Relaxed crystal structures

CsLa3Te4 (R-3m), relaxed in r2SCAN+rVV10:
{"group": "R-3m", "cell": {"a": 4.64, "c": 48.905}, "sites": [["Cs", "3a", 0, 0, 0], ["La", "3b", 0, 0, 0.5], ["La", "6c", 0, 0, 0.2419], ["Te", "6c", 0, 0, 0.3882], ["Te", "6c", 0, 0, 0.129]]}

KY3Te4 (R-3m), relaxed in r2SCAN+rVV10:
{"group": "R-3m", "cell": {"a": 4.402, "c": 45.412}, "sites": [["K", "3a", 0, 0, 0], ["Y", "3b", 0, 0, 0.5], ["Y", "6c", 0, 0, 0.2439], ["Te", "6c", 0, 0, 0.385], ["Te", "6c", 0, 0, 0.1282]]}

RbY2Te3 (P63/mmc), relaxed in r2SCAN+rVV10:
{"group": "P6_3/mmc", "cell": {"a": 4.448, "c": 24.06}, "sites": [["Rb", "2a", 0, 0, 0], ["Y", "4f", "1/3", "2/3", 0.6738], ["Te", "4f", "1/3", "2/3", 0.1044], ["Te", "2b", 0, 0, 0.25]]}

CsY2Te3 (P63/mmc), relaxed in r2SCAN+rVV10:
{"group": "P6_3/mmc", "cell": {"a": 4.42, "c": 24.875}, "sites": [["Cs", "2b", 0, 0, 0.25], ["Y", "4f", "1/3", "2/3", 0.0719], ["Te", "4f", "1/3", "2/3", 0.6401], ["Te", "2a", 0, 0, 0]]}

KLa3Te4 (P63/mmc), relaxed in r2SCAN+rVV10:
{"group": "P6_3/mmc", "cell": {"a": 4.612, "c": 31.279}, "sites": [["K", "2c", "1/3", "2/3", 0.25], ["La", "2a", 0, 0, 0], ["La", "4f", "1/3", "2/3", 0.6187], ["Te", "4f", "1/3", "2/3", 0.0594], ["Te", "4e", 0, 0, 0.1764]]}

KAc3Te4 (P63/mmc), relaxed in r2SCAN+rVV10:
{"group": "P6_3/mmc", "cell": {"a": 4.748, "c": 31.919}, "sites": [["K", "2c", "1/3", "2/3", 0.25], ["Ac", "2a", 0, 0, 0], ["Ac", "4f", "1/3", "2/3", 0.6207], ["Te", "4f", "1/3", "2/3", 0.0603], ["Te", "4e", 0, 0, 0.1791]]}

NaLa3Te4 (P63/mmc), relaxed in r2SCAN+rVV10:
{"group": "P6_3/mmc", "cell": {"a": 4.566, "c": 30.448}, "sites": [["Na", "2c", "1/3", "2/3", 0.25], ["La", "2a", 0, 0, 0], ["La", "4f", "1/3", "2/3", 0.6236], ["Te", "4f", "1/3", "2/3", 0.0619], ["Te", "4e", 0, 0, 0.1837]]}

KLa3Te4 (R-3m), relaxed in r2SCAN+rVV10:
{"group": "R-3m", "cell": {"a": 4.618, "c": 46.631}, "sites": [["K", "3a", 0, 0, 0], ["La", "3b", 0, 0, 0.5], ["La", "6c", 0, 0, 0.2461], ["Te", "6c", 0, 0, 0.3819], ["Te", "6c", 0, 0, 0.1269]]}

KLa3Te4 (I4/mmm), relaxed in r2SCAN+rVV10:
{"group": "I4/mmm", "cell": {"a": 6.525, "c": 13.077}, "sites": [["K", "2a", 0, 0, 0], ["La", "2b", 0, 0, 0.5], ["La", "4d", 0, 0.5, 0.25], ["Te", "4c", 0, 0.5, 0], ["Te", "4e", 0, 0, 0.2533]]}
